Relaxed point defects in Ta2O5 (Pbam)

Each is one defect in a periodic cell, named by the atoms that it adds and removes. Nearby atoms may have rearranged, and its site needn't be the most stable one. Unless it was free, the lattice is the bulk crystal's, which may come from another functional.

One O vacancy (O39Ta16, charge +2), loosely relaxed in r2SCAN:
55
Lattice="6.2101 -7.3275 0 6.2101 7.3275 0 6.2101 0 7.5775" pbc="T T T"
Ta 7.679 -2.831 0.006
O 2.416 -1.004 0.014
Ta 4.478 -0.96 0.014
O 8.575 -1.009 0.042
Ta 10.715 -0.858 0.014
O 9.968 1.039 0.012
O 12.439 -0.024 0.106
O 6.077 0.138 0.083
Ta 7.864 0.825 0.098
O 6.998 -4.773 0.164
O 3.628 1.086 0.179
O 7.459 -2.541 1.894
O 4.298 -1.243 1.894
O 10.51 -1.19 1.891
O 8.118 1.278 1.892
O 5.081 2.522 1.89
O 11.168 2.541 1.89
O 7.451 4.819 1.89
O 9.83 -6.236 3.602
O 13.205 2.55 3.623
O 8.57 -1.007 3.74
O 12.434 -0.033 3.686
O 6.08 0.141 3.703
Ta 7.873 0.831 3.688
Ta 11.08 -4.578 3.789
O 9.4 -3.611 3.821
Ta 7.678 -2.834 3.775
O 11.742 -2.656 3.822
O 5.571 -2.636 3.824
Ta 4.486 -0.955 3.775
Ta 10.709 -0.872 3.773
O 9.969 1.032 3.771
O 6.957 2.657 3.813
Ta 10.988 2.794 3.782
O 9.358 3.729 3.814
Ta 7.581 4.553 3.787
O 8.63 6.318 3.781
Ta 14.127 0.862 4.001
O 8.038 1.105 5.606
O 11.255 -4.915 5.692
O 7.486 -2.514 5.658
O 13.694 -2.53 5.701
O 10.523 -1.075 5.679
O 11.255 2.414 5.669
O 10.53 6.266 5.684
O 14.245 1.098 5.758
Ta 7.923 0.871 7.361
O 9.365 -3.582 7.542
O 11.786 -2.634 7.54
O 13.172 2.66 7.549
O 9.398 3.708 7.541
O 11.741 4.676 7.533
Ta 10.988 -4.529 7.575
Ta 11.082 2.754 7.57
Ta 13.788 4.554 7.567

One Ta vacancy (O40Ta15, charge -5), loosely relaxed in r2SCAN:
55
Lattice="6.2101 -7.3275 0 6.2101 7.3275 0 6.2101 0 7.5775" pbc="T T T"
O 9.229 -3.451 0
Ta 7.362 -2.539 0
Ta 4.428 -0.866 0
Ta 10.777 -0.874 0
O 6.473 -0.496 0.003
O 4.2 1.006 0
O 9.12 3.153 0.002
O 7.391 -2.442 1.947
O 10.555 -1.216 1.889
O 4.493 -0.988 1.944
O 8.042 1.154 1.905
O 4.807 2.716 1.915
O 11.106 2.65 1.883
O 7.405 4.715 1.884
O 8.278 -5.957 2.026
O 12.488 -0.082 3.597
Ta 14.179 0.874 3.671
O 10.102 1.025 3.671
O 9.248 3.648 3.744
O 8.683 6.27 3.717
Ta 11.014 -4.526 3.794
O 9.252 -3.7 3.824
Ta 7.587 -2.803 3.802
O 5.501 -2.626 3.774
O 11.698 -2.634 3.799
Ta 4.544 -0.854 3.827
Ta 10.755 -0.85 3.75
O 6.817 2.64 3.757
O 13.016 2.63 3.82
Ta 10.997 2.818 3.778
Ta 7.576 4.549 3.769
O 10.094 -6.305 3.893
O 8.68 -1.063 3.859
Ta 7.968 0.867 3.897
O 6.262 -0.052 3.977
O 8.293 1.366 5.541
O 13.599 -2.438 5.628
O 10.709 -0.974 5.631
O 11.096 -4.68 5.69
O 7.412 -2.615 5.686
O 14.249 1.152 5.667
O 11.01 2.719 5.654
O 10.555 6.113 5.685
O 12.124 -6.886 7.573
Ta 11.324 -4.883 7.577
O 13.168 -4.459 7.571
O 11.504 -2.719 7.57
O 8.839 -1.461 7.574
O 14.95 -1.011 7.576
Ta 14.151 0.913 7.575
O 16.124 0.951 7.571
O 12.87 2.482 7.573
Ta 10.797 2.891 7.575
Ta 13.893 4.32 7.574
O 11.81 4.715 7.572

One interstitial O atom (O41Ta16, charge -2), loosely relaxed in r2SCAN:
57
Lattice="6.2101 -7.3275 0 6.2101 7.3275 0 6.2101 0 7.5775" pbc="T T T"
O 6.821 -4.709 0.036
Ta 4.711 -4.54 0.035
O 9.244 -3.748 0.007
O 2.508 -1.014 0.04
Ta 10.755 -0.875 0.043
Ta 4.676 -0.717 0.045
O 9.26 3.689 0.047
O 5.47 4.677 0.006
Ta 7.592 4.654 0.017
O 6.295 7.239 0.043
O 5.398 -2.705 0.068
O 8.82 -1.127 0.116
Ta 4.874 2.721 0.059
O 5.773 0.904 0.448
O 8.064 -6.172 1.949
O 7.401 -2.54 1.911
O 4.37 -1.06 1.905
O 8.044 0.981 1.869
O 11.196 2.389 1.905
O 7.352 4.871 1.925
O 10.73 -1.045 1.961
O 4.752 2.81 1.984
O 9.318 3.563 3.636
O 6.789 2.537 3.681
Ta 7.643 4.36 3.744
O 10.061 -6.3 3.81
Ta 7.402 -2.599 3.81
O 8.715 -1.052 3.78
Ta 4.405 -0.883 3.811
Ta 10.704 -0.841 3.848
O 6.341 -0.399 3.763
O 12.284 0.332 3.848
Ta 7.856 0.83 3.764
Ta 14.113 0.912 3.811
O 9.867 1.037 3.838
Ta 11.099 2.639 3.799
O 13.14 2.744 3.833
O 11.568 4.604 3.777
O 8.544 6.309 3.826
Ta 10.853 -4.372 3.865
O 11.737 -2.561 3.916
O 9.183 -3.581 3.96
O 13.779 -2.812 5.618
O 11.159 -4.777 5.711
O 7.33 -2.371 5.709
O 10.591 -0.974 5.74
O 7.888 1.096 5.651
O 14.262 1.128 5.716
O 11.155 2.537 5.695
O 10.603 6.249 5.684
O 12.884 -0.901 7.147
O 9.837 1.076 7.495
Ta 13.771 -2.76 7.557
Ta 13.974 0.698 7.566
Ta 7.908 0.962 7.576
O 16.161 1.006 7.565
O 13.199 2.754 7.568

One interstitial Ta atom (O40Ta17, charge +5), loosely relaxed in r2SCAN:
57
Lattice="6.2101 -7.3275 0 6.2101 7.3275 0 6.2101 0 7.5775" pbc="T T T"
Ta 4.873 -4.537 0.017
O 8.704 -1.069 0.004
O 6.199 -7.136 0.123
O 2.275 -0.959 0.11
Ta 10.794 -0.744 0.078
O 6.162 -0.151 0.108
Ta 1.791 0.994 0.079
O 9.859 1.133 0.199
O 3.976 0.865 0.278
O 8.144 -5.86 1.892
O 7.433 -2.528 1.894
O 10.589 -1.196 1.892
O 4.537 -1.145 1.894
Ta 5.552 0.544 1.893
O 7.51 0.918 1.897
O 5.152 2.459 1.891
O 11.204 2.618 1.895
O 7.372 4.674 1.892
O 3.978 0.865 3.505
O 9.857 1.134 3.59
Ta 10.792 -0.742 3.706
O 6.159 -0.154 3.681
O 12.41 0.19 3.656
Ta 14.206 0.994 3.702
O 8.483 6.368 3.674
O 9.198 -3.928 3.795
Ta 7.607 -2.762 3.796
O 8.704 -1.069 3.79
Ta 11.076 2.792 3.772
O 9.522 4.094 3.832
Ta 7.571 4.479 3.793
Ta 10.976 -4.455 3.913
O 5.597 -2.667 3.89
O 11.663 -2.624 3.856
Ta 7.944 0.764 3.926
O 6.992 2.599 3.895
O 13.048 2.653 3.901
Ta 10.438 6.093 3.94
O 10.571 -0.948 5.627
O 14.407 1.041 5.622
O 11.04 -4.957 5.683
O 7.492 -2.456 5.701
O 13.699 -2.456 5.661
O 8.196 1.055 5.739
O 11.055 2.371 5.685
O 10.559 6.376 5.738
Ta 10.438 -1.237 7.427
Ta 14.158 0.769 7.434
O 13.049 -4.672 7.467
O 9.527 -3.231 7.531
O 11.811 -2.666 7.475
O 13.22 2.598 7.476
Ta 10.973 2.875 7.456
O 11.667 4.702 7.503
Ta 13.817 -2.755 7.563
O 9.195 3.399 7.562
Ta 13.788 4.478 7.565

One interstitial Ta atom (O40Ta17, charge +4, atomic moments summing to 0.8 μB), loosely relaxed in r2SCAN:
57
Lattice="6.2101 -7.3275 0 6.2101 7.3275 0 6.2101 0 7.5775" pbc="T T T"
Ta 4.861 -4.556 0.012
O 8.707 -1.077 0.032
O 6.208 -7.141 0.112
O 2.294 -0.952 0.1
Ta 10.79 -0.73 0.072
O 6.166 -0.216 0.091
Ta 1.809 1.003 0.064
O 9.843 1.127 0.192
O 3.971 0.881 0.287
O 8.128 -5.883 1.892
O 7.434 -2.567 1.892
O 4.507 -1.163 1.89
O 10.619 -1.177 1.895
Ta 5.487 0.592 1.88
O 7.487 0.953 1.893
O 5.08 2.559 1.904
O 11.215 2.601 1.895
O 7.364 4.713 1.893
O 3.972 0.886 3.498
O 9.841 1.133 3.592
Ta 10.789 -0.721 3.719
O 6.158 -0.193 3.691
O 12.418 0.189 3.671
Ta 14.224 1.006 3.718
O 8.5 6.379 3.685
O 9.197 -3.939 3.83
Ta 7.623 -2.775 3.795
O 8.703 -1.073 3.76
Ta 11.066 2.78 3.777
O 9.525 4.1 3.822
Ta 7.568 4.514 3.795
Ta 11.009 -4.461 3.909
O 5.602 -2.686 3.9
O 11.663 -2.609 3.874
Ta 7.896 0.752 3.904
O 7.019 2.632 3.895
O 13.048 2.644 3.897
Ta 10.468 6.091 3.924
O 10.56 -0.935 5.634
O 14.378 1.032 5.641
O 11.072 -4.993 5.685
O 7.496 -2.441 5.694
O 13.71 -2.444 5.667
O 8.168 1.039 5.72
O 11.088 2.34 5.68
O 10.552 6.375 5.733
Ta 10.47 -1.255 7.441
O 13.049 -4.689 7.469
O 9.53 -3.226 7.537
O 11.817 -2.698 7.455
Ta 14.105 0.751 7.456
O 13.253 2.633 7.477
Ta 11.019 2.85 7.466
O 9.202 3.381 7.536
O 11.663 4.713 7.491
Ta 13.842 -2.78 7.562
Ta 13.775 4.516 7.562

O in place of one Ta atom (O41Ta15, charge -1), loosely relaxed in r2SCAN:
56
Lattice="6.2101 -7.3275 0 6.2101 7.3275 0 6.2101 0 7.5775" pbc="T T T"
Ta 4.811 -4.306 0.035
Ta 7.741 -3.005 0.048
Ta 4.381 -1.061 0.008
Ta 10.666 -0.77 0.02
Ta 4.968 2.576 0.049
Ta 7.297 4.877 0.04
O 6.682 -4.629 0.146
O 5.718 -2.446 0.127
O 7.067 2.769 0.09
O 5.341 4.515 0.093
O 6.309 6.695 0.083
O 7.65 -2.498 1.902
O 10.394 -1.095 1.872
O 4.273 -0.943 1.912
O 8.04 0.924 1.85
O 4.995 2.394 1.946
O 10.84 2.59 1.888
O 7.6 4.735 1.918
O 8.406 -6.1 1.967
O 12.22 0.374 3.537
Ta 7.896 0.795 3.629
Ta 14.116 0.927 3.603
O 6.91 -4.59 3.652
O 5.437 -2.711 3.682
O 11.8 -2.612 3.659
Ta 10.894 -4.45 3.806
O 9.245 -3.66 3.77
Ta 7.445 -2.614 3.795
Ta 4.416 -0.92 3.843
Ta 10.755 -0.893 3.784
O 6.393 -0.444 3.847
Ta 11.132 2.63 3.796
Ta 7.718 4.421 3.845
O 8.523 6.305 3.837
O 9.829 1.052 3.941
O 6.933 2.466 3.887
O 9.394 3.656 3.914
O 10.206 -6.357 3.96
O 8.762 -1.07 3.981
O 10.924 -1.09 5.632
O 14.276 1.237 5.618
O 11.077 -4.518 5.702
O 7.367 -2.694 5.699
O 13.685 -2.741 5.709
O 11.33 2.517 5.678
O 10.521 6.084 5.715
O 7.89 1.106 5.987
O 8.64 -0.92 7.139
O 8.32 0.74 7.09
O 9.975 0.892 7.23
O 14.658 -0.994 7.449
Ta 14.018 0.863 7.396
O 16.274 1.093 7.499
O 9.535 -2.916 7.562
O 12.162 0.405 7.562
O 9.376 3.432 7.572

O in place of one Ta atom (O41Ta15, charge -2, atomic moments summing to 0.9 μB), loosely relaxed in r2SCAN:
56
Lattice="6.2101 -7.3275 0 6.2101 7.3275 0 6.2101 0 7.5775" pbc="T T T"
Ta 4.812 -4.404 0.023
O 3.341 -3.119 0.016
Ta 10.668 -0.814 0.005
Ta 4.97 2.6 0.039
O 3.169 3.51 0.016
Ta 7.358 4.879 0.044
Ta 7.703 -2.983 0.052
O 5.661 -2.482 0.102
O 7.058 2.749 0.093
O 5.364 4.524 0.084
O 6.269 6.73 0.051
O 6.709 -4.622 0.157
O 7.61 -2.482 1.916
O 10.381 -1.13 1.878
O 4.35 -0.926 1.915
O 8.026 0.906 1.859
O 4.961 2.391 1.939
O 10.934 2.512 1.898
O 7.559 4.677 1.937
O 8.415 -6.066 1.991
O 12.259 0.303 3.559
Ta 7.92 0.812 3.649
Ta 14.133 0.896 3.615
O 6.928 -4.602 3.68
O 5.439 -2.713 3.69
O 11.806 -2.614 3.684
Ta 10.907 -4.451 3.798
O 9.263 -3.629 3.784
Ta 7.454 -2.622 3.803
Ta 4.446 -0.901 3.828
Ta 10.75 -0.907 3.769
O 6.906 2.476 3.828
Ta 11.148 2.629 3.787
Ta 7.722 4.4 3.838
O 8.555 6.278 3.803
O 6.4 -0.409 3.89
O 9.879 1.023 3.884
O 9.387 3.601 3.884
O 10.189 -6.352 3.964
O 8.746 -1.057 3.972
O 10.823 -1.108 5.64
O 14.261 1.209 5.625
O 11.131 -4.578 5.678
O 7.383 -2.689 5.703
O 13.69 -2.745 5.7
O 11.328 2.53 5.673
O 10.49 6.066 5.699
O 8.034 1.373 5.863
O 8.431 1.156 7.053
O 9.901 0.967 7.156
O 8.599 -0.997 7.445
Ta 13.948 0.846 7.404
O 14.601 -0.994 7.457
O 12.101 0.437 7.535
O 16.271 1.057 7.496
Ta 10.472 -1.121 7.57

Ta in place of one O atom (O39Ta17, charge +1), loosely relaxed in r2SCAN:
56
Lattice="6.2101 -7.3275 0 6.2101 7.3275 0 6.2101 0 7.5775" pbc="T T T"
Ta 4.988 -4.764 0.004
O 7.174 -4.622 0.008
O 9.512 -3.196 0.049
O 3.726 1.134 0.042
O 5.615 4.704 0.016
Ta 10.444 -1.162 0.136
O 2.57 -1.098 0.117
O 8.446 -0.91 0.063
Ta 1.621 0.746 0.118
O 10.055 0.877 0.132
O 4.466 -1.179 1.826
O 8.106 1.351 1.878
O 11.307 2.504 1.868
O 4.965 2.619 1.937
O 7.459 4.72 1.853
O 7.648 -6.398 1.978
O 7.425 -2.565 1.962
O 10.755 -1.116 1.982
O 9.942 -6.314 3.6
O 8.672 -1.002 3.67
Ta 4.427 -0.901 3.682
O 6.227 -0.005 3.672
Ta 8.001 0.904 3.679
O 9.306 3.621 3.696
O 8.627 6.263 3.736
Ta 11.012 -4.565 3.782
Ta 7.601 -2.751 3.811
O 5.49 -2.628 3.78
O 10.028 1.033 3.792
O 6.895 2.615 3.835
Ta 11.038 2.81 3.777
Ta 7.597 4.499 3.769
O 11.741 -2.677 3.891
Ta 10.732 -0.891 3.887
Ta 14.09 0.847 3.853
O 13.119 2.666 3.914
O 9.324 -3.636 4.017
O 12.417 -0.025 4.103
O 11.384 -5.409 5.603
O 7.214 -1.974 5.629
O 13.749 -2.533 5.662
O 10.451 -1.166 5.731
O 7.952 0.904 5.684
O 14.498 1.186 5.668
O 11.048 2.607 5.67
O 10.537 6.228 5.681
Ta 6.08 0.041 5.867
O 13.016 2.71 7.447
O 15.426 3.288 7.408
O 11.699 -2.685 7.486
O 12.439 0.195 7.525
Ta 14.259 1.128 7.541
Ta 13.84 4.628 7.547
Ta 13.706 -2.728 7.563
Ta 10.81 -0.74 7.559
Ta 10.999 2.835 7.56

Ta in place of one O atom (O39Ta17, charge +3), loosely relaxed in r2SCAN:
56
Lattice="6.2101 -7.3275 0 6.2101 7.3275 0 6.2101 0 7.5775" pbc="T T T"
Ta 7.721 -2.939 0.013
O 5.676 -2.613 0.019
O 7.101 2.713 0.028
O 3.286 -3.18 0.083
Ta 4.198 -1.266 0.143
O 2.231 -0.943 0.124
Ta 1.801 1.025 0.098
Ta 4.98 2.672 0.14
O 3.045 3.222 0.139
O 10.506 -1.176 1.781
O 8.172 -6.198 1.932
O 7.517 -2.603 1.899
O 7.925 1.032 1.879
O 11.251 2.454 1.86
O 7.43 4.757 1.911
O 4.461 -0.882 1.957
O 5.004 2.292 1.96
Ta 10.557 -1.185 3.64
O 9.55 -3.27 3.733
O 5.493 -2.582 3.73
Ta 7.952 0.976 3.713
Ta 11.075 2.93 3.655
O 9.257 3.435 3.673
Ta 11.05 -4.55 3.834
Ta 7.636 -2.806 3.779
O 11.857 -2.672 3.789
O 8.549 -0.966 3.772
O 12.3 -0.099 3.849
Ta 13.983 0.747 3.798
O 10.064 0.94 3.779
O 13.228 2.645 3.767
Ta 7.663 4.546 3.794
O 8.667 6.262 3.76
O 9.898 -6.21 3.896
Ta 4.539 -0.677 3.865
O 6.859 2.612 3.898
O 6.233 0.128 4.034
O 11.309 2.55 5.619
O 11.063 -4.762 5.71
O 13.844 -2.66 5.702
O 7.457 -2.504 5.664
O 10.507 -1.243 5.685
O 14.134 1.014 5.67
O 8.511 1.184 5.722
O 10.492 6.192 5.709
Ta 10.437 0.774 5.866
O 11.932 0.488 7.341
O 12.411 -7.251 7.497
O 13.001 -4.739 7.487
Ta 16.922 -0.653 7.515
Ta 13.953 0.763 7.522
Ta 10.982 -4.447 7.568
O 14.666 -1.03 7.577
O 16.037 1.147 7.573
Ta 13.62 4.636 7.576
O 11.637 4.654 7.559

Ta in place of one O atom (O39Ta17, charge +5), loosely relaxed in r2SCAN:
56
Lattice="6.2101 -7.3275 0 6.2101 7.3275 0 6.2101 0 7.5775" pbc="T T T"
O 9.518 -3.271 0.049
O 5.486 -2.623 0.038
O 2.47 -1.046 0.022
Ta 4.863 2.795 0
O 9.227 3.5 0.009
Ta 7.576 4.6 0.009
O 6.976 -4.771 0.076
Ta 4.736 -4.471 0.114
Ta 10.455 -1.199 0.131
O 6.847 2.681 0.109
O 5.588 4.682 0.101
Ta 1.777 0.83 0.161
O 4.353 -1.016 1.839
O 8.236 1.027 1.813
O 7.488 -2.528 1.867
O 10.743 -0.862 1.916
O 4.892 2.349 1.901
O 11.057 2.423 1.904
O 7.487 4.884 1.925
O 8.085 -6.334 1.991
Ta 7.964 0.734 3.632
Ta 10.994 -4.486 3.684
O 5.628 -2.669 3.712
O 11.663 -2.658 3.712
Ta 4.257 -1.222 3.652
O 8.737 -1.104 3.711
O 7.071 2.581 3.701
O 9.194 -3.999 3.776
Ta 7.628 -2.786 3.776
O 13.055 2.624 3.758
Ta 11.086 2.792 3.823
O 9.546 4.099 3.761
Ta 7.6 4.473 3.776
O 14.728 -0.974 3.939
Ta 10.845 -0.746 3.85
O 6.18 -0.127 3.875
Ta 14.267 0.993 3.925
O 10.152 -6.483 4.009
O 12.464 0.137 4.023
O 9.889 1.114 3.975
O 11.38 -4.865 5.663
O 13.587 -2.657 5.682
O 7.468 -2.504 5.677
O 10.535 -1.226 5.662
O 7.568 0.83 5.707
O 11.186 2.611 5.707
O 10.814 6.193 5.696
Ta 5.641 0.542 5.75
O 14.451 1.407 5.771
O 16.626 0.855 7.319
O 12.303 0.205 7.446
O 9.861 1.128 7.399
O 14.701 -0.971 7.482
Ta 10.708 -0.852 7.485
Ta 14.03 0.927 7.525
Ta 13.797 -2.868 7.571

Ta in place of one O atom (O39Ta17, charge +7), loosely relaxed in r2SCAN:
56
Lattice="6.2101 -7.3275 0 6.2101 7.3275 0 6.2101 0 7.5775" pbc="T T T"
O 5.65 -2.617 0.03
Ta 4.516 -0.962 0.013
Ta 10.661 -0.997 0.004
O 9.935 0.978 0.038
Ta 4.605 -4.603 0.099
Ta 7.833 0.832 0.083
O 3.273 3.742 0.065
Ta 7.542 4.619 0.098
O 6.97 2.693 0.171
O 9.307 3.722 0.212
O 3.438 1.262 0.435
O 7.324 -4.866 0.456
Ta 9.046 -4.505 1.896
O 7.955 -2.871 1.894
O 10.435 -1.277 1.893
O 4.365 -1.184 1.895
O 8.101 1.111 1.889
O 11.334 2.501 1.893
O 4.792 2.844 1.895
O 7.27 5.117 1.891
O 7.337 -4.876 3.311
O 9.66 -6.075 3.358
O 6.979 2.693 3.615
O 9.303 3.721 3.571
O 9.485 -3.59 3.726
Ta 7.853 0.841 3.701
O 9.94 0.977 3.749
Ta 10.817 2.738 3.683
Ta 7.539 4.626 3.69
O 5.651 -2.621 3.763
Ta 4.522 -0.95 3.775
O 8.368 -1.037 3.795
Ta 10.661 -1.003 3.784
O 12.382 -0.15 3.81
O 5.865 0.475 3.827
O 8.696 6.314 3.819
Ta 7.617 -2.834 3.929
O 11.762 -2.724 3.938
Ta 11.241 -4.694 3.953
Ta 14.043 0.75 4.092
O 11.328 2.487 5.549
O 13.842 -2.777 5.624
O 8.061 1.289 5.574
O 7.636 -2.761 5.74
O 10.472 -1.117 5.693
O 10.479 6.214 5.67
O 11.334 -4.837 5.814
O 14.276 1.281 5.79
Ta 7.831 0.752 7.268
Ta 13.821 -2.835 7.439
Ta 11.233 2.645 7.408
O 11.761 4.609 7.421
O 12.066 0.467 7.536
O 8.694 -1.013 7.553
O 14.577 -1.037 7.562
O 12.378 7.189 7.564

Ta in place of one O atom (O39Ta17, charge +2, atomic moments summing to 0.7 μB), loosely relaxed in r2SCAN:
56
Lattice="6.2101 -7.3275 0 6.2101 7.3275 0 6.2101 0 7.5775" pbc="T T T"
Ta 4.856 -4.682 0.001
O 9.506 -3.227 0.038
O 3.754 1.127 0.023
O 5.615 4.713 0.001
Ta 10.447 -1.151 0.123
O 2.537 -1.062 0.118
O 8.438 -0.941 0.056
Ta 1.721 0.819 0.133
O 10.029 0.89 0.122
O 4.427 -1.214 1.816
O 11.264 2.531 1.847
O 8.105 1.366 1.863
O 4.938 2.629 1.942
O 7.463 4.724 1.853
O 7.749 -6.324 1.986
O 7.447 -2.604 1.959
O 10.745 -1.129 1.967
O 9.963 -6.326 3.636
O 8.668 -0.999 3.661
Ta 4.423 -0.915 3.669
O 6.229 -0.019 3.672
Ta 8.015 0.911 3.675
O 9.299 3.604 3.708
O 8.618 6.261 3.747
Ta 11.009 -4.583 3.79
Ta 7.601 -2.754 3.81
O 5.494 -2.633 3.781
O 10.035 1.025 3.775
O 6.876 2.603 3.83
Ta 11.043 2.797 3.781
Ta 7.599 4.486 3.781
O 11.743 -2.683 3.893
Ta 10.728 -0.91 3.873
Ta 14.089 0.843 3.877
O 13.108 2.666 3.916
O 9.324 -3.64 4.042
O 12.411 -0.018 4.073
O 7.21 -1.929 5.644
O 11.413 -5.436 5.666
O 13.752 -2.555 5.67
O 10.432 -1.18 5.723
O 7.974 0.933 5.68
O 14.493 1.227 5.686
O 11.05 2.601 5.675
O 10.552 6.247 5.669
Ta 6.124 0.007 5.847
O 15.479 3.428 7.399
O 11.717 -2.677 7.481
Ta 10.795 -0.784 7.548
O 12.424 0.155 7.526
O 13.045 2.71 7.456
O 13.295 -4.663 7.574
Ta 13.734 -2.769 7.564
Ta 14.206 1.047 7.551
Ta 11.031 2.845 7.56
Ta 13.833 4.64 7.565

Ta in place of one O atom (O39Ta17, charge +4, atomic moments summing to 0.8 μB), loosely relaxed in r2SCAN:
56
Lattice="6.2101 -7.3275 0 6.2101 7.3275 0 6.2101 0 7.5775" pbc="T T T"
O 9.556 -3.188 0.035
O 2.443 -1.052 0.003
O 9.257 3.324 0.033
Ta 7.703 4.504 0.007
O 7.143 -4.661 0.076
Ta 4.904 -4.551 0.12
O 5.473 -2.626 0.074
Ta 10.489 -1.212 0.132
Ta 1.748 0.803 0.124
O 6.842 2.632 0.126
O 5.678 4.698 0.098
O 4.324 -0.973 1.832
O 7.494 -2.453 1.882
O 10.733 -0.854 1.933
O 8.202 1.028 1.869
O 11.145 2.314 1.915
O 4.882 2.36 1.889
O 7.535 4.808 1.916
O 8.002 -6.368 1.959
Ta 10.989 -4.482 3.68
O 9.197 -3.965 3.73
O 5.607 -2.686 3.692
O 11.66 -2.647 3.703
Ta 4.252 -1.229 3.654
Ta 7.894 0.716 3.669
O 7.037 2.581 3.736
O 13.057 2.635 3.716
Ta 7.61 -2.789 3.773
O 8.728 -1.101 3.767
Ta 11.076 2.761 3.82
O 9.538 4.069 3.756
Ta 7.59 4.465 3.777
O 14.709 -0.986 3.892
Ta 10.807 -0.737 3.868
O 6.146 -0.156 3.859
Ta 14.235 0.977 3.891
O 10.119 -6.471 4.018
O 12.426 0.162 4.021
O 9.85 1.118 4.007
O 11.329 -4.823 5.653
O 7.497 -2.587 5.684
O 13.573 -2.597 5.67
O 10.566 -1.205 5.696
O 7.483 0.793 5.727
O 14.347 1.452 5.706
O 11.224 2.615 5.703
O 10.724 6.157 5.675
Ta 5.518 0.547 5.778
O 16.406 0.854 7.297
O 9.864 1.162 7.398
O 14.721 -0.935 7.489
Ta 10.807 -0.75 7.502
O 12.434 0.151 7.467
Ta 14.24 1.011 7.524
Ta 13.775 -2.759 7.572
Ta 11.079 2.849 7.575

Ta in place of one O atom (O39Ta17, charge +6, atomic moments summing to 0.8 μB), loosely relaxed in r2SCAN:
56
Lattice="6.2101 -7.3275 0 6.2101 7.3275 0 6.2101 0 7.5775" pbc="T T T"
O 7.079 -4.624 0.03
Ta 7.6 -2.712 0.014
O 6.83 2.682 0.018
Ta 4.833 2.919 0.01
Ta 7.716 4.492 0.017
O 9.547 -3.151 0.085
O 5.501 -2.604 0.068
Ta 10.51 -1.174 0.149
Ta 1.779 0.925 0.118
O 9.337 3.444 0.058
O 5.667 4.786 0.056
Ta 4.918 -4.468 0.162
O 4.228 -1.142 1.804
O 8.164 1.026 1.779
O 4.988 2.364 1.845
O 7.453 -2.474 1.888
O 10.701 -0.845 1.942
O 7.549 4.782 1.905
O 7.914 -6.382 1.964
O 11.083 2.393 1.952
Ta 11.03 -4.477 3.64
Ta 4.245 -1.319 3.631
Ta 7.914 0.706 3.6
O 9.141 -4.088 3.701
O 11.683 -2.61 3.695
O 8.733 -1.109 3.728
O 6.182 -0.245 3.718
Ta 7.652 -2.813 3.798
O 5.625 -2.727 3.769
O 7.129 2.602 3.784
O 9.542 4.103 3.818
Ta 7.563 4.51 3.803
O 14.712 -0.968 3.872
Ta 10.824 -0.747 3.883
O 3.953 0.841 3.911
Ta 14.252 1.01 3.911
O 13.029 2.589 3.856
Ta 11.053 2.753 3.866
O 9.83 1.1 3.995
O 12.432 0.163 4.112
Ta 5.434 0.686 5.418
O 11.133 -4.769 5.71
O 7.55 -2.585 5.694
O 13.58 -2.511 5.707
O 10.458 -1.31 5.676
O 7.354 0.743 5.738
O 10.709 6.309 5.687
O 14.6 1.231 5.831
O 11.129 2.56 5.759
O 12.197 0.122 7.391
O 17.598 0.682 7.44
Ta 10.596 -0.904 7.483
Ta 13.852 0.911 7.513
O 9.805 1.202 7.479
O 8.531 -0.975 7.559
O 14.8 -0.875 7.552
